Relaxed structures from a DFT study of COS adsorbed on Ru(0001), with a quarter layer of O in hcp hollows (2×2)

They can include metastable forms and reference structures, such as a clean host or a free molecule. Learned potentials proposed many of the starting structures, and made any amorphous part.

A slab (CO5Ru64S), relaxed in r2SCAN+rVV10 with the first 32 atoms held:
71
Lattice="10.788 0 0 -5.394 9.3427 0 0 0 24" pbc="T T F"
Ru 0 1.557 5
Ru 2.697 1.557 5
Ru 5.394 1.557 5
Ru 8.091 1.557 5
Ru -1.349 3.893 5
Ru 1.349 3.893 5
Ru 4.045 3.893 5
Ru 6.743 3.893 5
Ru -2.697 6.229 5
Ru 0 6.229 5
Ru 2.697 6.229 5
Ru 5.394 6.229 5
Ru -4.045 8.564 5
Ru -1.349 8.564 5
Ru 1.349 8.564 5
Ru 4.045 8.564 5
Ru 1.349 0.779 7.126
Ru 4.045 0.779 7.126
Ru 6.743 0.779 7.126
Ru 9.44 0.779 7.126
Ru 0 3.114 7.126
Ru 2.697 3.114 7.126
Ru 5.394 3.114 7.126
Ru 8.091 3.114 7.126
Ru -1.349 5.45 7.126
Ru 1.349 5.45 7.126
Ru 4.045 5.45 7.126
Ru 6.743 5.45 7.126
Ru -2.697 7.786 7.126
Ru 0 7.786 7.126
Ru 2.697 7.786 7.126
Ru 5.394 7.786 7.126
Ru 0.002 1.55 9.222
Ru 5.398 1.549 9.222
Ru -2.694 6.226 9.212
Ru 2.702 6.238 9.216
Ru 2.703 1.528 9.258
Ru 8.09 1.531 9.25
Ru -1.323 3.91 9.251
Ru 1.332 3.91 9.257
Ru 4.065 3.902 9.262
Ru 6.72 3.908 9.257
Ru -0.001 6.205 9.266
Ru 5.386 6.201 9.267
Ru -4.023 8.579 9.253
Ru -1.372 8.57 9.256
Ru 1.378 8.585 9.262
Ru 4.017 8.585 9.289
Ru 1.451 0.74 11.346
Ru 3.957 0.72 11.339
Ru 2.697 3.113 11.255
Ru 8.093 3.116 11.293
Ru 0.028 3.21 11.346
Ru 5.379 3.205 11.348
Ru 0.02 7.799 11.264
Ru 5.436 7.764 11.32
Ru -2.699 7.868 11.349
Ru 6.772 0.749 11.445
Ru -1.269 5.401 11.356
Ru 1.268 5.409 11.351
Ru 4.123 5.394 11.36
Ru 6.669 5.405 11.35
Ru 2.679 7.803 11.424
Ru 9.433 0.771 11.542
O 5.24 1.59 12.506
O 0.212 1.656 12.55
O 2.674 6.106 12.529
O -2.692 6.225 12.484
C 4.11 8.481 12.813
S 8.048 1.761 13.111
O 4.337 8.259 13.952

A slab (CO5Ru64S), relaxed in r2SCAN+rVV10 with the first 32 atoms held:
71
Lattice="10.788 0 0 -5.394 9.3427 0 0 0 24" pbc="T T F"
Ru 0 1.557 5
Ru 2.697 1.557 5
Ru 5.394 1.557 5
Ru 8.091 1.557 5
Ru -1.349 3.893 5
Ru 1.349 3.893 5
Ru 4.045 3.893 5
Ru 6.743 3.893 5
Ru -2.697 6.229 5
Ru 0 6.229 5
Ru 2.697 6.229 5
Ru 5.394 6.229 5
Ru -4.045 8.564 5
Ru -1.349 8.564 5
Ru 1.349 8.564 5
Ru 4.045 8.564 5
Ru 1.349 0.779 7.126
Ru 4.045 0.779 7.126
Ru 6.743 0.779 7.126
Ru 9.44 0.779 7.126
Ru 0 3.114 7.126
Ru 2.697 3.114 7.126
Ru 5.394 3.114 7.126
Ru 8.091 3.114 7.126
Ru -1.349 5.45 7.126
Ru 1.349 5.45 7.126
Ru 4.045 5.45 7.126
Ru 6.743 5.45 7.126
Ru -2.697 7.786 7.126
Ru 0 7.786 7.126
Ru 2.697 7.786 7.126
Ru 5.394 7.786 7.126
Ru 0.011 1.546 9.206
Ru 5.396 1.556 9.206
Ru -2.704 6.233 9.205
Ru 2.712 6.226 9.206
Ru 2.698 1.525 9.255
Ru 8.099 1.53 9.266
Ru -1.323 3.898 9.28
Ru 1.327 3.905 9.254
Ru 4.074 3.908 9.255
Ru 6.722 3.904 9.271
Ru 0.008 6.205 9.28
Ru 5.4 6.196 9.27
Ru -4.014 8.576 9.27
Ru -1.369 8.577 9.271
Ru 1.376 8.571 9.266
Ru 4.019 8.58 9.263
Ru 8.072 3.102 11.271
Ru 0.001 7.809 11.271
Ru 5.396 7.785 11.259
Ru 1.425 0.722 11.355
Ru 3.975 0.722 11.354
Ru 6.838 0.724 11.351
Ru 9.363 0.734 11.352
Ru 2.722 3.1 11.375
Ru -0.007 3.175 11.406
Ru 5.408 3.204 11.353
Ru -1.302 5.423 11.399
Ru 1.292 5.426 11.406
Ru 4.133 5.412 11.355
Ru 6.666 5.404 11.355
Ru -2.695 7.875 11.355
Ru 2.698 7.874 11.352
O -0.002 1.456 12.504
O 5.426 1.539 12.479
O -2.781 6.277 12.51
O 2.784 6.28 12.504
S -0.023 4.685 13.156
C 2.85 3.026 13.256
O 2.929 2.982 14.399

A slab (CO5Ru64S), relaxed in rev-vdW-DF2 with the first 32 atoms held:
71
Lattice="10.8452 0 0 -5.4226 9.3922 0 0 0 24.1272" pbc="T T F"
Ru 0 1.565 5.027
Ru 2.711 1.565 5.027
Ru 5.423 1.565 5.027
Ru 8.134 1.565 5.027
Ru -1.356 3.914 5.027
Ru 1.356 3.914 5.027
Ru 4.066 3.914 5.027
Ru 6.779 3.914 5.027
Ru -2.711 6.262 5.027
Ru 0 6.262 5.027
Ru 2.711 6.262 5.027
Ru 5.423 6.262 5.027
Ru -4.066 8.609 5.027
Ru -1.356 8.609 5.027
Ru 1.356 8.609 5.027
Ru 4.066 8.609 5.027
Ru 1.356 0.783 7.164
Ru 4.066 0.783 7.164
Ru 6.779 0.783 7.164
Ru 9.49 0.783 7.164
Ru 0 3.131 7.164
Ru 2.711 3.131 7.164
Ru 5.423 3.131 7.164
Ru 8.134 3.131 7.164
Ru -1.356 5.479 7.164
Ru 1.356 5.479 7.164
Ru 4.066 5.479 7.164
Ru 6.779 5.479 7.164
Ru -2.711 7.827 7.164
Ru 0 7.827 7.164
Ru 2.711 7.827 7.164
Ru 5.423 7.827 7.164
Ru 5.433 1.567 9.248
Ru 2.717 1.54 9.305
Ru 8.138 1.536 9.308
Ru -0.005 1.569 9.259
Ru -1.327 3.927 9.308
Ru 1.347 3.928 9.322
Ru 4.087 3.918 9.332
Ru 6.756 3.932 9.316
Ru 0.011 6.239 9.313
Ru 5.431 6.238 9.323
Ru -2.708 6.254 9.267
Ru 2.717 6.259 9.263
Ru -4.028 8.609 9.323
Ru -1.371 8.611 9.31
Ru 1.381 8.617 9.312
Ru 4.051 8.622 9.315
Ru 8.133 3.13 11.321
Ru 0.007 7.834 11.333
Ru 5.407 7.816 11.343
Ru 6.851 0.738 11.41
Ru 9.399 0.747 11.409
Ru 4.072 0.765 11.436
Ru 2.712 3.133 11.381
Ru -0.016 3.247 11.402
Ru 5.441 3.229 11.419
Ru -1.275 5.438 11.407
Ru 1.278 5.447 11.417
Ru 4.147 5.437 11.418
Ru 6.703 5.439 11.418
Ru 2.711 7.922 11.417
Ru 1.333 0.728 11.456
Ru -2.714 7.891 11.507
O 5.536 1.619 12.59
O -0.131 1.672 12.568
O -2.686 6.153 12.58
O 2.716 6.265 12.554
C 2.826 1.252 12.959
O 2.757 2.377 13.515
S -3.41 9.052 13.464

A slab (CO5Ru64S), relaxed in vdW-DF2 with the first 32 atoms held:
71
Lattice="11.1785 0 0 -5.5893 9.6809 0 0 0 24.8688" pbc="T T F"
Ru 0 1.613 5.181
Ru 2.795 1.613 5.181
Ru 5.589 1.613 5.181
Ru 8.384 1.613 5.181
Ru -1.398 4.034 5.181
Ru 1.398 4.034 5.181
Ru 4.191 4.034 5.181
Ru 6.987 4.034 5.181
Ru -2.795 6.455 5.181
Ru 0 6.455 5.181
Ru 2.795 6.455 5.181
Ru 5.589 6.455 5.181
Ru -4.191 8.874 5.181
Ru -1.398 8.874 5.181
Ru 1.398 8.874 5.181
Ru 4.191 8.874 5.181
Ru 1.398 0.807 7.384
Ru 4.191 0.807 7.384
Ru 6.987 0.807 7.384
Ru 9.782 0.807 7.384
Ru 0 3.227 7.384
Ru 2.795 3.227 7.384
Ru 5.589 3.227 7.384
Ru 8.384 3.227 7.384
Ru -1.398 5.647 7.384
Ru 1.398 5.647 7.384
Ru 4.191 5.647 7.384
Ru 6.987 5.647 7.384
Ru -2.795 8.068 7.384
Ru 0 8.068 7.384
Ru 2.795 8.068 7.384
Ru 5.589 8.068 7.384
Ru -0.003 1.615 9.544
Ru 5.6 1.613 9.524
Ru -2.791 6.449 9.549
Ru 2.799 6.451 9.538
Ru 2.802 1.582 9.598
Ru 8.39 1.578 9.593
Ru -1.361 4.049 9.596
Ru 4.216 4.042 9.621
Ru 1.385 4.054 9.615
Ru 6.96 4.056 9.6
Ru 0.012 6.426 9.604
Ru 5.596 6.422 9.61
Ru -4.145 8.873 9.614
Ru -1.415 8.881 9.594
Ru 1.427 8.883 9.602
Ru 4.167 8.889 9.6
Ru 2.797 3.237 11.717
Ru 8.383 3.226 11.655
Ru 0.002 8.078 11.672
Ru 5.566 8.051 11.672
Ru 1.386 0.731 11.803
Ru 4.173 0.796 11.798
Ru 7.078 0.752 11.761
Ru 9.674 0.761 11.759
Ru 5.611 3.344 11.769
Ru -0.013 3.359 11.759
Ru -1.304 5.599 11.762
Ru 1.303 5.61 11.775
Ru 4.288 5.598 11.772
Ru 6.899 5.601 11.771
Ru 2.792 8.175 11.772
Ru -2.797 8.146 11.868
O -0.129 1.712 12.901
O 5.72 1.671 12.923
O -2.77 6.34 12.925
O 2.8 6.455 12.897
C 2.99 1.24 13.439
S -3.47 9.348 13.922
O 2.899 2.349 13.99

A slab (CO5Ru64S), relaxed in rev-vdW-DF2 with the first 32 atoms held:
71
Lattice="10.8452 0 0 -5.4226 9.3922 0 0 0 24.1272" pbc="T T F"
Ru 0 1.565 5.027
Ru 2.711 1.565 5.027
Ru 5.423 1.565 5.027
Ru 8.134 1.565 5.027
Ru -1.356 3.914 5.027
Ru 1.356 3.914 5.027
Ru 4.066 3.914 5.027
Ru 6.779 3.914 5.027
Ru -2.711 6.262 5.027
Ru 0 6.262 5.027
Ru 2.711 6.262 5.027
Ru 5.423 6.262 5.027
Ru -4.066 8.609 5.027
Ru -1.356 8.609 5.027
Ru 1.356 8.609 5.027
Ru 4.066 8.609 5.027
Ru 1.356 0.783 7.164
Ru 4.066 0.783 7.164
Ru 6.779 0.783 7.164
Ru 9.49 0.783 7.164
Ru 0 3.131 7.164
Ru 2.711 3.131 7.164
Ru 5.423 3.131 7.164
Ru 8.134 3.131 7.164
Ru -1.356 5.479 7.164
Ru 1.356 5.479 7.164
Ru 4.066 5.479 7.164
Ru 6.779 5.479 7.164
Ru -2.711 7.827 7.164
Ru 0 7.827 7.164
Ru 2.711 7.827 7.164
Ru 5.423 7.827 7.164
Ru 2.712 1.535 9.303
Ru 8.141 1.542 9.313
Ru 0.01 1.554 9.257
Ru 5.425 1.564 9.257
Ru -1.333 3.918 9.327
Ru 1.335 3.925 9.303
Ru 4.094 3.928 9.302
Ru 6.759 3.924 9.318
Ru 0.007 6.24 9.327
Ru 5.427 6.231 9.317
Ru -2.719 6.266 9.256
Ru 2.726 6.259 9.257
Ru -4.038 8.621 9.317
Ru -1.374 8.621 9.318
Ru 1.38 8.615 9.313
Ru 4.042 8.624 9.311
Ru 8.114 3.118 11.334
Ru 5.424 7.826 11.321
Ru 0.001 7.851 11.334
Ru 1.431 0.727 11.414
Ru 3.997 0.727 11.412
Ru 6.872 0.729 11.41
Ru 9.414 0.74 11.412
Ru 2.736 3.117 11.434
Ru 5.437 3.219 11.412
Ru 4.153 5.442 11.414
Ru 6.704 5.435 11.414
Ru -2.71 7.913 11.414
Ru 2.711 7.914 11.412
Ru -0.007 3.189 11.463
Ru -1.31 5.453 11.457
Ru 1.302 5.456 11.463
O 5.453 1.548 12.544
O -0.001 1.464 12.571
O -2.796 6.31 12.578
O 2.799 6.314 12.571
S -0.021 4.708 13.22
C 2.871 3.046 13.325
O 2.954 3.004 14.476

A slab (CO5Ru64S), relaxed in vdW-DF2 with the first 32 atoms held:
71
Lattice="11.1785 0 0 -5.5893 9.6809 0 0 0 24.8688" pbc="T T F"
Ru 0 1.613 5.181
Ru 2.795 1.613 5.181
Ru 5.589 1.613 5.181
Ru 8.384 1.613 5.181
Ru -1.398 4.034 5.181
Ru 1.398 4.034 5.181
Ru 4.191 4.034 5.181
Ru 6.987 4.034 5.181
Ru -2.795 6.455 5.181
Ru 0 6.455 5.181
Ru 2.795 6.455 5.181
Ru 5.589 6.455 5.181
Ru -4.191 8.874 5.181
Ru -1.398 8.874 5.181
Ru 1.398 8.874 5.181
Ru 4.191 8.874 5.181
Ru 1.398 0.807 7.384
Ru 4.191 0.807 7.384
Ru 6.987 0.807 7.384
Ru 9.782 0.807 7.384
Ru 0 3.227 7.384
Ru 2.795 3.227 7.384
Ru 5.589 3.227 7.384
Ru 8.384 3.227 7.384
Ru -1.398 5.647 7.384
Ru 1.398 5.647 7.384
Ru 4.191 5.647 7.384
Ru 6.987 5.647 7.384
Ru -2.795 8.068 7.384
Ru 0 8.068 7.384
Ru 2.795 8.068 7.384
Ru 5.589 8.068 7.384
Ru 0.01 1.603 9.536
Ru 5.59 1.613 9.532
Ru -2.803 6.459 9.534
Ru 2.808 6.451 9.536
Ru 2.795 1.583 9.594
Ru 8.391 1.584 9.601
Ru -1.371 4.04 9.614
Ru 1.379 4.045 9.593
Ru 4.219 4.049 9.593
Ru 6.962 4.046 9.604
Ru 0.008 6.428 9.614
Ru 5.593 6.418 9.603
Ru -4.158 8.889 9.603
Ru -1.42 8.889 9.604
Ru 1.426 8.883 9.601
Ru 4.162 8.892 9.596
Ru 8.361 3.213 11.67
Ru 0.001 8.095 11.67
Ru 5.59 8.067 11.657
Ru 1.485 0.741 11.766
Ru 4.109 0.74 11.763
Ru 7.095 0.744 11.765
Ru 9.692 0.756 11.764
Ru 2.825 3.21 11.814
Ru -0.011 3.302 11.818
Ru 5.606 3.333 11.762
Ru -1.341 5.615 11.81
Ru 1.327 5.619 11.818
Ru 4.293 5.604 11.765
Ru 6.9 5.597 11.765
Ru -2.794 8.168 11.765
Ru 2.794 8.17 11.764
O -0.001 1.507 12.912
O 5.619 1.597 12.881
O -2.884 6.506 12.921
O 2.886 6.508 12.912
S -0.028 4.857 13.626
C 2.932 3.148 13.748
O 2.997 3.112 14.901
